Relaxed surfaces of ZrGa22ZnAs24 (Imm2)

Miller indices refer to the conventional cell with roughly a = 8.0 Å, b = 8.0 Å, c = 34.2 Å. A slab's termination, or an adsorbate's site, needn't be the most stable one. Unless it was free, the lattice is the bulk crystal's, which may come from another functional.

A (100) slab (48 As, 44 Ga, 2 Zn and 2 Zr atoms), relaxed in RPBE with the first 48 atoms held:
96
Lattice="8.2158 0 0 0 34.9811 0 0 0 21.2601" pbc="T T F"
As 4.108 1.446 9.54
As 0 13.084 9.547
As 4.108 13.082 9.546
Ga 2.055 14.535 9.536
Ga 6.16 14.535 9.536
As 4.108 19.029 9.48
Ga 1.989 20.441 9.53
Ga 6.227 20.441 9.53
As 0 1.539 9.64
Ga 2.119 2.95 9.59
Ga 6.096 2.95 9.59
As 0 7.29 9.555
As 4.108 7.296 9.552
Ga 2.052 8.742 9.56
Ga 6.164 8.742 9.56
As 0 18.937 9.58
As 0 24.787 9.567
As 4.108 24.78 9.565
Ga 2.056 26.233 9.56
Ga 6.159 26.233 9.56
As 0 30.573 9.573
As 4.108 30.574 9.573
Ga 2.053 32.026 9.584
Ga 6.163 32.026 9.584
Ga 4.108 0.07 11.62
As 2.059 4.424 11.62
As 6.157 4.424 11.62
Ga 0 5.858 11.62
Ga 4.108 5.87 11.62
As 2.054 10.194 11.62
As 6.162 10.194 11.62
Ga 0 11.648 11.62
Ga 4.108 11.649 11.62
As 1.989 15.942 11.62
As 6.227 15.942 11.62
Zn 0 17.507 11.62
Zr 4.108 17.474 11.62
As 2.054 21.863 11.62
As 6.162 21.863 11.62
Ga 0 23.32 11.62
Ga 4.108 23.318 11.62
As 2.055 27.674 11.62
As 6.161 27.674 11.62
Ga 0 29.119 11.62
Ga 4.108 29.119 11.62
As 2.078 33.521 11.62
As 6.138 33.521 11.62
Ga 0 34.939 11.62
As 2.047 4.147 7.331
As 6.169 4.147 7.331
As 2.054 9.956 7.318
As 6.161 9.956 7.318
As 2.041 15.808 7.334
As 6.175 15.808 7.334
As 2.048 21.679 7.309
As 6.168 21.679 7.309
As 2.054 27.456 7.327
As 6.162 27.456 7.327
Zr 0 0.092 7.387
As 1.952 33.454 7.513
As 6.264 33.454 7.513
Zn 4.108 34.584 7.926
Ga 0 5.374 7.987
Ga 4.108 5.383 7.957
Ga 0 11.174 7.967
Ga 4.108 11.177 7.972
Ga 4.108 17.025 7.971
Ga 0 17.06 8.001
Ga 0 22.906 7.964
Ga 4.108 22.884 7.974
Ga 0 28.679 7.985
Ga 4.108 28.679 7.98
Ga 2.051 2.485 13.179
Ga 6.165 2.485 13.179
Ga 2.052 8.297 13.212
Ga 6.164 8.297 13.212
Ga 2.05 14.04 13.202
Ga 6.165 14.04 13.202
Ga 1.972 19.948 13.189
Ga 6.244 19.948 13.189
Ga 2.055 25.766 13.199
Ga 6.16 25.766 13.199
Ga 2.056 31.6 13.185
Ga 6.16 31.6 13.185
As 0 1.252 13.83
As 0 30.374 13.835
As 4.108 30.368 13.838
As 4.108 1.277 13.857
As 0 7.075 13.86
As 4.108 7.084 13.861
As 0 12.825 13.878
As 4.108 12.837 13.867
As 0 18.711 13.919
As 4.108 18.838 13.88
As 0 24.548 13.853
As 4.108 24.543 13.853

A (100) slab (48 As, 44 Ga, 2 Zn and 2 Zr atoms), relaxed in RPBE with the first 48 atoms held:
96
Lattice="8.2158 0 0 0 34.9811 0 0 0 21.2601" pbc="T T F"
As 4.108 7.084 6.149
As 0 12.825 6.132
As 4.108 12.837 6.143
As 0 18.711 6.091
As 4.108 18.838 6.13
As 0 1.252 6.18
As 4.108 1.277 6.153
As 0 7.075 6.15
As 0 24.548 6.158
As 4.108 24.543 6.157
As 0 30.374 6.175
As 4.108 30.368 6.172
Ga 2.051 2.485 6.831
Ga 6.165 2.485 6.831
Ga 2.052 8.297 6.798
Ga 6.164 8.297 6.798
Ga 2.05 14.04 6.809
Ga 6.165 14.04 6.809
Ga 1.972 19.948 6.821
Ga 6.244 19.948 6.821
Ga 2.055 25.766 6.811
Ga 6.16 25.766 6.811
Ga 2.056 31.6 6.825
Ga 6.16 31.6 6.825
Ga 4.108 0.07 8.39
As 2.059 4.424 8.39
As 6.157 4.424 8.39
Ga 0 5.858 8.39
Ga 4.108 5.87 8.39
As 2.054 10.194 8.39
As 6.162 10.194 8.39
Ga 0 11.648 8.39
Ga 4.108 11.649 8.39
As 1.989 15.942 8.39
As 6.227 15.942 8.39
Zn 0 17.507 8.39
Zr 4.108 17.474 8.39
As 2.054 21.863 8.39
As 6.162 21.863 8.39
Ga 0 23.32 8.39
Ga 4.108 23.318 8.39
As 2.055 27.674 8.39
As 6.161 27.674 8.39
Ga 0 29.119 8.39
Ga 4.108 29.119 8.39
As 2.078 33.521 8.39
As 6.138 33.521 8.39
Ga 0 34.939 8.39
As 0 1.446 10.443
As 0 18.987 10.439
As 0 24.805 10.44
As 4.108 24.795 10.444
As 0 30.592 10.448
As 4.108 1.502 10.452
Ga 2.062 2.954 10.477
Ga 6.154 2.954 10.477
As 0 7.307 10.46
As 4.108 7.29 10.48
Ga 2.057 8.778 10.539
Ga 6.159 8.778 10.539
As 0 13.116 10.465
As 4.108 13.1 10.469
Ga 2.056 26.273 10.532
Ga 6.16 26.273 10.532
As 4.108 30.628 10.459
Ga 2.028 32.089 10.506
Ga 6.188 32.089 10.506
Ga 2.062 14.582 10.575
Ga 6.154 14.582 10.575
As 4.108 19.037 10.556
Ga 2.004 20.497 10.575
Ga 6.211 20.497 10.575
Ga 0 5.409 12.044
Ga 0 17.128 12.032
Ga 4.108 28.741 12.048
Ga 4.108 5.376 12.071
Ga 0 11.226 12.062
Ga 4.108 11.22 12.067
Ga 4.108 17.069 12.089
Ga 4.108 22.941 12.073
Ga 0 22.958 12.076
Ga 0 28.72 12.056
Zn 4.108 34.662 12.086
As 1.973 33.495 12.576
As 6.243 33.495 12.576
Zr 0 0.103 12.736
As 2.033 4.164 12.719
As 6.183 4.164 12.719
As 2.032 15.869 12.746
As 6.184 15.869 12.746
As 2.06 27.51 12.737
As 6.156 27.51 12.737
As 2.051 10.011 12.751
As 6.164 10.011 12.751
As 2.05 21.744 12.772
As 6.166 21.744 12.772

A (100) slab with H added as an adsorbate (48 As, 44 Ga, 1 H, 2 Zn and 2 Zr atoms, net moment 0.5 μB), relaxed in RPBE with the first 48 atoms held:
97
Lattice="8.2158 0 0 0 34.9811 0 0 0 21.2601" pbc="T T F"
As 4.108 7.084 6.149
As 0 12.825 6.132
As 4.108 12.837 6.143
As 0 18.711 6.091
As 4.108 18.838 6.13
As 0 1.252 6.18
As 4.108 1.277 6.153
As 0 7.075 6.15
As 0 24.548 6.158
As 4.108 24.543 6.157
As 0 30.374 6.175
As 4.108 30.368 6.172
Ga 2.051 2.485 6.831
Ga 6.165 2.485 6.831
Ga 2.052 8.297 6.798
Ga 6.164 8.297 6.798
Ga 2.05 14.04 6.809
Ga 6.165 14.04 6.809
Ga 1.972 19.948 6.821
Ga 6.244 19.948 6.821
Ga 2.055 25.766 6.811
Ga 6.16 25.766 6.811
Ga 2.056 31.6 6.825
Ga 6.16 31.6 6.825
Ga 4.108 0.07 8.39
As 2.059 4.424 8.39
As 6.157 4.424 8.39
Ga 0 5.858 8.39
Ga 4.108 5.87 8.39
As 2.054 10.194 8.39
As 6.162 10.194 8.39
Ga 0 11.648 8.39
Ga 4.108 11.649 8.39
As 1.989 15.942 8.39
As 6.227 15.942 8.39
Zn 0 17.507 8.39
Zr 4.108 17.474 8.39
As 2.054 21.863 8.39
As 6.162 21.863 8.39
Ga 0 23.32 8.39
Ga 4.108 23.318 8.39
As 2.055 27.674 8.39
As 6.161 27.674 8.39
Ga 0 29.119 8.39
Ga 4.108 29.119 8.39
As 2.078 33.521 8.39
As 6.138 33.521 8.39
Ga 0 34.939 8.39
As 8.214 1.446 10.435
As 0 18.988 10.439
As 0 24.807 10.438
As 4.108 24.798 10.441
As 4.108 30.62 10.425
As 8.214 30.605 10.426
As 4.105 1.451 10.484
Ga 2.05 2.953 10.489
Ga 6.161 2.95 10.49
As -0.001 7.304 10.457
As 4.107 7.307 10.462
Ga 2.052 8.783 10.534
Ga 6.163 8.783 10.534
As 0 13.111 10.466
As 4.108 13.096 10.47
Ga 2.054 26.283 10.532
Ga 6.161 26.284 10.532
Ga 2.038 32.117 10.53
Ga 6.176 32.121 10.533
Ga 2.06 14.577 10.574
Ga 6.155 14.577 10.574
As 4.108 19.036 10.557
Ga 2.005 20.499 10.573
Ga 6.21 20.499 10.573
Ga 4.108 5.4 12.05
Ga 8.211 5.402 12.045
Ga 0 17.125 12.03
Ga 0 28.741 12.041
Ga 4.107 28.756 12.034
Ga 4.107 11.215 12.069
Ga 8.215 11.222 12.068
Ga 4.108 17.065 12.085
Ga 4.108 22.944 12.07
Ga 0 22.961 12.074
Zn 4.096 34.575 12.133
As 2.048 4.18 12.708
As 6.163 4.175 12.71
As 2.051 10.005 12.748
As 6.164 10.004 12.748
As 2.033 15.867 12.742
As 6.183 15.867 12.742
As 2.058 27.52 12.728
As 6.157 27.522 12.728
As 2.061 33.326 12.684
As 6.144 33.347 12.678
Zr 0.005 34.92 12.692
As 2.05 21.746 12.768
As 6.166 21.746 12.768
H 0.012 0.875 14.303

A (100) slab with H added as an adsorbate (48 As, 44 Ga, 1 H, 2 Zn and 2 Zr atoms, net moment 1 μB), relaxed in RPBE with the first 48 atoms held:
97
Lattice="8.2158 0 0 0 34.9811 0 0 0 21.2601" pbc="T T F"
As 4.108 7.084 6.149
As 0 12.825 6.132
As 4.108 12.837 6.143
As 0 18.711 6.091
As 4.108 18.838 6.13
As 0 1.252 6.18
As 4.108 1.277 6.153
As 0 7.075 6.15
As 0 24.548 6.158
As 4.108 24.543 6.157
As 0 30.374 6.175
As 4.108 30.368 6.172
Ga 2.051 2.485 6.831
Ga 6.165 2.485 6.831
Ga 2.052 8.297 6.798
Ga 6.164 8.297 6.798
Ga 2.05 14.04 6.809
Ga 6.165 14.04 6.809
Ga 1.972 19.948 6.821
Ga 6.244 19.948 6.821
Ga 2.055 25.766 6.811
Ga 6.16 25.766 6.811
Ga 2.056 31.6 6.825
Ga 6.16 31.6 6.825
Ga 4.108 0.07 8.39
As 2.059 4.424 8.39
As 6.157 4.424 8.39
Ga 0 5.858 8.39
Ga 4.108 5.87 8.39
As 2.054 10.194 8.39
As 6.162 10.194 8.39
Ga 0 11.648 8.39
Ga 4.108 11.649 8.39
As 1.989 15.942 8.39
As 6.227 15.942 8.39
Zn 0 17.507 8.39
Zr 4.108 17.474 8.39
As 2.054 21.863 8.39
As 6.162 21.863 8.39
Ga 0 23.32 8.39
Ga 4.108 23.318 8.39
As 2.055 27.674 8.39
As 6.161 27.674 8.39
Ga 0 29.119 8.39
Ga 4.108 29.119 8.39
As 2.078 33.521 8.39
As 6.138 33.521 8.39
Ga 0 34.939 8.39
As 8.189 1.45 10.432
As 0.001 18.989 10.439
As 0.004 24.805 10.439
As 4.111 24.796 10.443
As 0.014 30.599 10.444
As 4.146 30.61 10.444
As 4.123 1.493 10.463
Ga 2.057 2.951 10.494
Ga 6.157 2.979 10.47
As 4.107 7.297 10.472
As 8.214 7.308 10.458
Ga 2.055 8.777 10.534
Ga 6.159 8.777 10.534
As 0 13.113 10.466
As 4.108 13.099 10.47
Ga 2.06 26.271 10.525
Ga 6.165 26.269 10.524
Ga 2.074 32.041 10.461
Ga 6.208 32.116 10.526
Ga 2.06 14.577 10.572
Ga 6.155 14.577 10.573
As 4.109 19.036 10.556
Ga 2.006 20.497 10.572
Ga 6.211 20.497 10.572
Ga 8.21 5.408 12.042
Ga 0 17.125 12.028
Ga 0.013 28.72 12.045
Ga 4.122 28.73 12.039
Ga 4.103 5.392 12.068
Ga -0.001 11.221 12.062
Ga 4.107 11.215 12.065
Ga 4.108 17.066 12.085
Ga 4.109 22.941 12.072
Ga 0.002 22.958 12.075
Zn 4.358 34.67 12.098
As 2.129 33.557 12.488
Zr 8.055 -0.002 12.657
As 2.034 4.175 12.718
As 6.17 4.173 12.712
As 2.051 10.007 12.747
As 6.163 10.006 12.746
As 2.033 15.868 12.74
As 6.183 15.868 12.74
As 2.07 27.512 12.73
As 6.171 27.509 12.727
As 2.052 21.746 12.768
As 6.167 21.746 12.768
As 6.191 33.204 12.781
H 2.334 32.551 13.621

A (100) slab with H added as an adsorbate (48 As, 44 Ga, 1 H, 2 Zn and 2 Zr atoms, net moment 0.6 μB), relaxed in RPBE with the first 48 atoms held:
97
Lattice="8.2158 0 0 0 34.9811 0 0 0 21.2601" pbc="T T F"
As 4.108 7.084 6.149
As 0 12.825 6.132
As 4.108 12.837 6.143
As 0 18.711 6.091
As 4.108 18.838 6.13
As 0 1.252 6.18
As 4.108 1.277 6.153
As 0 7.075 6.15
As 0 24.548 6.158
As 4.108 24.543 6.157
As 0 30.374 6.175
As 4.108 30.368 6.172
Ga 2.051 2.485 6.831
Ga 6.165 2.485 6.831
Ga 2.052 8.297 6.798
Ga 6.164 8.297 6.798
Ga 2.05 14.04 6.809
Ga 6.165 14.04 6.809
Ga 1.972 19.948 6.821
Ga 6.244 19.948 6.821
Ga 2.055 25.766 6.811
Ga 6.16 25.766 6.811
Ga 2.056 31.6 6.825
Ga 6.16 31.6 6.825
Ga 4.108 0.07 8.39
As 2.059 4.424 8.39
As 6.157 4.424 8.39
Ga 0 5.858 8.39
Ga 4.108 5.87 8.39
As 2.054 10.194 8.39
As 6.162 10.194 8.39
Ga 0 11.648 8.39
Ga 4.108 11.649 8.39
As 1.989 15.942 8.39
As 6.227 15.942 8.39
Zn 0 17.507 8.39
Zr 4.108 17.474 8.39
As 2.054 21.863 8.39
As 6.162 21.863 8.39
Ga 0 23.32 8.39
Ga 4.108 23.318 8.39
As 2.055 27.674 8.39
As 6.161 27.674 8.39
Ga 0 29.119 8.39
Ga 4.108 29.119 8.39
As 2.078 33.521 8.39
As 6.138 33.521 8.39
Ga 0 34.939 8.39
As 0 18.989 10.439
As -0.001 24.803 10.436
As 4.107 24.79 10.439
As 8.215 30.523 10.446
As 4.105 30.628 10.446
H 0.004 33.254 10.432
As 4.108 1.449 10.487
As 0 1.535 10.459
Ga 2.082 2.974 10.495
Ga 6.133 2.975 10.495
As 0 7.308 10.455
As 4.108 7.313 10.459
Ga 2.052 8.785 10.53
Ga 6.164 8.785 10.53
As 0 13.112 10.466
As 4.108 13.098 10.469
Ga 2.057 26.277 10.527
Ga 6.157 26.277 10.527
Ga 2.06 14.578 10.573
Ga 6.155 14.578 10.573
As 4.108 19.036 10.556
Ga 2.005 20.5 10.573
Ga 6.211 20.5 10.573
Ga 1.986 32.129 10.567
Ga 6.225 32.125 10.565
Zr -0.001 34.285 11.946
Ga 0 5.41 12.042
Ga 0 17.126 12.029
Ga 4.107 28.745 12.032
Ga 4.108 5.417 12.051
Ga 0 11.222 12.064
Ga 4.108 11.215 12.065
Ga 4.108 17.067 12.086
Ga 4.108 22.941 12.072
Ga 0 22.96 12.075
Ga 8.213 28.665 12.054
Zn 4.112 34.566 12.094
As 2.055 4.197 12.719
As 6.161 4.197 12.719
As 2.051 10.005 12.746
As 6.165 10.005 12.746
As 2.033 15.867 12.741
As 6.183 15.868 12.741
As 2.072 27.483 12.74
As 6.14 27.48 12.741
As 2.05 21.745 12.77
As 6.166 21.744 12.77
As 2.183 33.213 12.853
As 6.034 33.205 12.854

A (116) slab (48 As, 44 Ga, 2 Zn and 2 Zr atoms), relaxed in RPBE with the first 48 atoms held:
96
Lattice="11.6358 0 0 0.051 24.7093 0 0 0 21.3466" pbc="T T F"
Zr 11.585 0.04 9.644
As 7.24 2.113 9.638
Ga 11.568 4.243 9.633
As 1.433 14.453 9.642
As 7.251 14.459 9.65
Ga 5.801 16.517 9.648
Ga 11.619 16.502 9.633
As 1.432 18.553 9.639
As 7.269 18.566 9.624
Ga 5.827 20.626 9.616
Ga 11.61 20.604 9.639
As 1.496 22.605 9.625
As 7.251 22.713 9.642
Ga 5.767 0.102 9.705
As 1.465 2.209 9.673
Ga 5.801 4.148 9.728
As 7.234 6.229 9.656
As 1.413 6.268 9.69
Ga 5.784 8.287 9.654
Ga 11.602 8.317 9.685
As 7.239 10.346 9.66
As 1.43 10.358 9.658
Ga 5.794 12.404 9.655
Ga 11.609 12.406 9.653
As 4.305 20.616 11.618
As 4.294 0.039 11.717
Ga 8.609 2.158 11.722
As 10.135 4.175 11.715
Ga 8.684 6.233 11.715
Ga 2.867 6.253 11.735
As 4.329 8.297 11.714
As 10.138 8.295 11.725
Ga 2.877 10.349 11.714
Ga 8.691 10.351 11.712
As 4.334 12.397 11.702
As 10.151 12.405 11.708
Ga 2.883 14.448 11.693
Ga 8.701 14.461 11.706
As 4.333 16.497 11.697
As 10.17 16.512 11.685
Ga 2.876 18.547 11.699
Ga 8.726 18.572 11.674
As 10.186 20.634 11.726
Zn 2.9 22.718 11.727
Ga 8.718 22.677 11.685
As 10.069 0.074 11.813
Ga 2.925 2.122 11.758
As 4.32 4.208 11.754
As 10.251 0.011 7.428
As 10.417 4.217 7.408
As 4.546 8.285 7.43
As 4.564 12.401 7.425
As 10.377 12.395 7.425
As 4.568 16.515 7.423
As 10.392 16.488 7.404
As 4.602 20.614 7.383
As 10.399 20.588 7.405
As 4.55 0.054 7.463
As 4.589 4.205 7.466
As 10.377 8.304 7.455
Ga 3.377 2.148 8.089
Zn 9.163 2.21 8.09
Ga 3.322 6.234 8.111
Ga 9.176 6.219 8.082
Ga 3.338 10.343 8.078
Ga 9.156 10.345 8.092
Ga 9.163 14.446 8.073
Ga 3.348 14.457 8.069
Ga 9.182 18.544 8.05
Ga 3.356 18.581 8.067
Ga 9.2 22.643 8.103
Ga 3.405 22.676 8.07
Ga 6.156 0.198 13.284
Ga 0.409 4.171 13.292
Ga 6.221 4.206 13.334
Ga 0.409 8.29 13.302
Ga 6.234 8.3 13.292
Ga 0.426 12.4 13.285
Ga 6.238 12.4 13.283
Ga 0.445 16.513 13.284
Ga 6.211 16.455 13.281
Ga 0.467 20.683 13.313
Ga 0.435 0.021 13.353
As 7.202 22.643 13.74
As 7.284 18.634 13.792
As 1.645 10.349 13.944
As 7.463 10.357 13.947
As 1.662 14.456 13.93
As 7.481 14.454 13.948
As 1.667 18.587 13.927
Zr 5.617 20.624 13.856
As 1.64 2.12 13.957
As 7.46 2.157 14.012
As 1.627 6.234 13.96
As 7.465 6.257 13.96
As 1.677 22.678 14.021

A (116) slab (48 As, 44 Ga, 2 Zn and 2 Zr atoms), relaxed in RPBE with the first 48 atoms held:
96
Lattice="11.6358 0 0 0.051 24.7093 0 0 0 21.3466" pbc="T T F"
As 4.602 20.614 6.133
As 10.251 0.011 6.178
As 4.55 0.054 6.213
As 4.589 4.205 6.216
As 10.417 4.217 6.158
As 4.546 8.285 6.18
As 10.377 8.304 6.205
As 4.564 12.401 6.175
As 10.377 12.395 6.175
As 4.568 16.515 6.173
As 10.392 16.488 6.154
As 10.399 20.588 6.155
Ga 3.377 2.148 6.839
Zn 9.163 2.21 6.84
Ga 9.176 6.219 6.832
Ga 3.338 10.343 6.828
Ga 9.156 10.345 6.842
Ga 9.163 14.446 6.823
Ga 3.348 14.457 6.819
Ga 9.182 18.544 6.8
Ga 3.356 18.581 6.817
Ga 3.405 22.676 6.82
Ga 3.322 6.234 6.861
Ga 9.2 22.643 6.853
Zr 11.585 0.04 8.394
As 7.24 2.113 8.388
As 1.465 2.209 8.423
Ga 11.568 4.243 8.383
As 7.234 6.229 8.406
As 1.413 6.268 8.44
Ga 5.784 8.287 8.404
Ga 11.602 8.317 8.435
As 7.239 10.346 8.41
As 1.43 10.358 8.408
Ga 5.794 12.404 8.405
Ga 11.609 12.406 8.403
As 1.433 14.453 8.392
As 7.251 14.459 8.4
Ga 5.801 16.517 8.398
Ga 11.619 16.502 8.383
As 1.432 18.553 8.389
As 7.269 18.566 8.374
Ga 5.827 20.626 8.366
Ga 11.61 20.604 8.389
As 1.496 22.605 8.375
As 7.251 22.713 8.392
Ga 5.767 0.102 8.455
Ga 5.801 4.148 8.478
As 4.299 16.498 10.432
As 4.341 20.637 10.391
As 4.228 0.029 10.466
Ga 8.566 2.135 10.544
As 4.291 4.207 10.512
As 10.11 4.164 10.475
Ga 8.64 6.23 10.542
As 4.315 8.299 10.476
As 10.123 8.294 10.487
Ga 2.839 10.348 10.549
Ga 8.652 10.351 10.549
As 4.322 12.401 10.465
As 10.137 12.409 10.466
Ga 2.837 14.441 10.53
Ga 8.676 14.473 10.535
As 10.155 16.539 10.473
Ga 2.865 18.583 10.504
Ga 8.674 18.601 10.503
As 10.169 20.631 10.494
Ga 8.637 22.634 10.52
As 10.034 0.017 10.587
Ga 2.861 2.128 10.608
Ga 2.816 6.259 10.576
Zn 2.798 22.688 10.629
Ga 6.075 0.201 12.046
Ga 6.157 16.455 12.04
Ga 0.365 0.011 12.148
Ga 0.352 4.17 12.078
Ga 6.173 4.202 12.108
Ga 0.367 8.29 12.088
Ga 6.196 8.301 12.076
Ga 0.384 12.402 12.068
Ga 6.204 12.404 12.065
Ga 0.422 16.524 12.069
Ga 0.42 20.674 12.112
As 7.234 18.627 12.604
As 7.134 22.648 12.559
As 1.616 14.457 12.746
As 7.43 14.463 12.749
As 1.655 18.597 12.722
Zr 5.558 20.618 12.663
As 1.566 2.113 12.779
As 7.395 2.143 12.806
As 1.57 6.23 12.777
As 7.416 6.251 12.765
As 1.598 10.35 12.756
As 7.419 10.359 12.76
As 1.597 22.671 12.879

A (116) slab with H added as an adsorbate (48 As, 44 Ga, 1 H, 2 Zn and 2 Zr atoms), relaxed in RPBE with the first 48 atoms held:
97
Lattice="11.6358 0 0 0.051 24.7093 0 0 0 21.3466" pbc="T T F"
As 4.602 20.614 6.133
As 10.251 0.011 6.178
As 4.55 0.054 6.213
As 4.589 4.205 6.216
As 10.417 4.217 6.158
As 4.546 8.285 6.18
As 10.377 8.304 6.205
As 4.564 12.401 6.175
As 10.377 12.395 6.175
As 4.568 16.515 6.173
As 10.392 16.488 6.154
As 10.399 20.588 6.155
Ga 3.377 2.148 6.839
Zn 9.163 2.21 6.84
Ga 9.176 6.219 6.832
Ga 3.338 10.343 6.828
Ga 9.156 10.345 6.842
Ga 9.163 14.446 6.823
Ga 3.348 14.457 6.819
Ga 9.182 18.544 6.8
Ga 3.356 18.581 6.817
Ga 3.405 22.676 6.82
Ga 3.322 6.234 6.861
Ga 9.2 22.643 6.853
Zr 11.585 0.04 8.394
As 7.24 2.113 8.388
As 1.465 2.209 8.423
Ga 11.568 4.243 8.383
As 7.234 6.229 8.406
As 1.413 6.268 8.44
Ga 5.784 8.287 8.404
Ga 11.602 8.317 8.435
As 7.239 10.346 8.41
As 1.43 10.358 8.408
Ga 5.794 12.404 8.405
Ga 11.609 12.406 8.403
As 1.433 14.453 8.392
As 7.251 14.459 8.4
Ga 5.801 16.517 8.398
Ga 11.619 16.502 8.383
As 1.432 18.553 8.389
As 7.269 18.566 8.374
Ga 5.827 20.626 8.366
Ga 11.61 20.604 8.389
As 1.496 22.605 8.375
As 7.251 22.713 8.392
Ga 5.767 0.102 8.455
Ga 5.801 4.148 8.478
As 10.154 16.531 10.438
As 4.357 20.643 10.419
As 4.282 0.02 10.498
As 10.022 0.048 10.55
Ga 8.553 2.147 10.549
As 4.298 4.2 10.512
As 10.114 4.175 10.468
Ga 8.634 6.237 10.546
As 4.319 8.301 10.473
As 10.131 8.298 10.485
Ga 2.832 10.355 10.55
As 4.325 12.409 10.463
As 10.143 12.408 10.461
Ga 2.84 14.473 10.535
Ga 8.667 14.473 10.536
As 4.335 16.523 10.459
Ga 2.857 18.616 10.518
Ga 8.658 18.593 10.524
As 10.161 20.64 10.471
Ga 2.858 2.104 10.62
Ga 2.811 6.253 10.575
Ga 8.647 10.354 10.552
Zn 2.802 22.663 10.628
Ga 8.607 22.658 10.553
Ga 0.399 16.546 12.042
Ga 0.329 0.004 12.122
Ga 6.158 0.159 12.083
Ga 0.355 4.171 12.071
Ga 6.181 4.214 12.106
Ga 0.373 8.296 12.087
Ga 6.198 8.305 12.073
Ga 0.39 12.418 12.063
Ga 6.208 12.397 12.058
Ga 6.22 16.479 12.067
Ga 0.409 20.682 12.092
Zr 5.865 20.622 12.617
As 7.44 14.435 12.747
As 1.607 14.478 12.738
As 7.477 18.492 12.729
As 1.631 18.591 12.723
As 7.405 22.788 12.74
As 1.549 2.105 12.773
As 7.405 2.178 12.808
As 1.577 6.233 12.776
As 7.419 6.265 12.766
As 1.602 10.359 12.756
As 7.421 10.353 12.76
As 1.585 22.697 12.858
H 4.84 20.588 14.166

A (116) slab with H added as an adsorbate (48 As, 44 Ga, 1 H, 2 Zn and 2 Zr atoms, net moment 1 μB), relaxed in RPBE with the first 48 atoms held:
97
Lattice="11.6358 0 0 0.051 24.7093 0 0 0 21.3466" pbc="T T F"
As 1.64 2.12 6.139
As 7.46 2.157 6.084
As 1.627 6.234 6.137
As 7.465 6.257 6.137
As 7.463 10.357 6.149
As 7.481 14.454 6.148
As 1.677 22.678 6.076
As 1.645 10.349 6.153
As 1.662 14.456 6.166
As 1.667 18.587 6.17
Zr 5.617 20.624 6.241
As 7.284 18.634 6.304
As 7.202 22.643 6.357
Ga 0.435 0.021 6.743
Ga 6.156 0.198 6.813
Ga 0.409 4.171 6.805
Ga 6.221 4.206 6.763
Ga 0.409 8.29 6.795
Ga 6.234 8.3 6.804
Ga 0.426 12.4 6.811
Ga 6.238 12.4 6.813
Ga 0.445 16.513 6.812
Ga 6.211 16.455 6.816
Ga 0.467 20.683 6.784
As 10.069 0.074 8.284
Ga 2.925 2.122 8.339
As 4.32 4.208 8.343
As 4.294 0.039 8.38
Ga 8.609 2.158 8.375
As 10.135 4.175 8.382
Ga 8.684 6.233 8.382
Ga 2.867 6.253 8.362
As 4.329 8.297 8.383
As 10.138 8.295 8.372
Ga 2.877 10.349 8.382
Ga 8.691 10.351 8.385
As 4.334 12.397 8.395
As 10.151 12.405 8.388
Ga 2.883 14.448 8.404
Ga 8.701 14.461 8.39
As 4.333 16.497 8.4
As 10.17 16.512 8.412
Ga 2.876 18.547 8.398
Ga 8.726 18.572 8.422
As 10.186 20.634 8.371
Zn 2.9 22.718 8.37
Ga 8.718 22.677 8.411
As 4.305 20.616 8.478
As 7.206 2.121 10.448
As 1.433 2.186 10.441
As 7.194 6.248 10.425
As 1.41 6.274 10.442
As 1.406 10.358 10.446
As 7.221 10.354 10.444
As 7.227 14.458 10.448
Ga 5.729 0.079 10.472
Ga 5.73 4.153 10.494
Ga 11.593 4.232 10.453
Ga 5.734 8.309 10.516
Ga 11.554 8.319 10.506
Ga 5.747 12.41 10.531
Ga 11.558 12.406 10.53
As 1.409 14.444 10.461
Ga 5.753 16.515 10.53
As 1.414 18.531 10.466
As 7.244 18.557 10.472
Ga 5.784 20.622 10.536
Ga 11.548 20.568 10.547
As 1.41 22.617 10.465
As 7.241 22.694 10.471
Zr 11.489 0.037 10.597
Ga 11.567 16.493 10.563
Ga 3.328 2.125 12.042
Ga 3.299 6.241 12.043
Ga 9.028 6.441 12.043
Ga 9.093 10.398 12.05
Ga 3.32 22.666 12.026
Zn 8.974 1.83 12.1
Ga 3.29 10.356 12.05
Ga 3.295 14.464 12.058
Ga 9.101 14.459 12.055
Ga 9.108 18.521 12.08
Ga 3.31 18.574 12.055
Ga 9.123 22.593 12.065
As 10 4.178 12.429
As 4.485 0.036 12.684
As 4.521 4.194 12.724
As 4.507 8.298 12.727
As 4.51 12.403 12.738
As 10.325 12.416 12.744
As 4.52 16.51 12.74
As 4.535 20.621 12.75
As 10.344 8.367 12.752
As 10.33 16.478 12.77
As 10.335 20.55 12.764
As 10.281 24.616 12.905
H 11.019 4.395 13.55
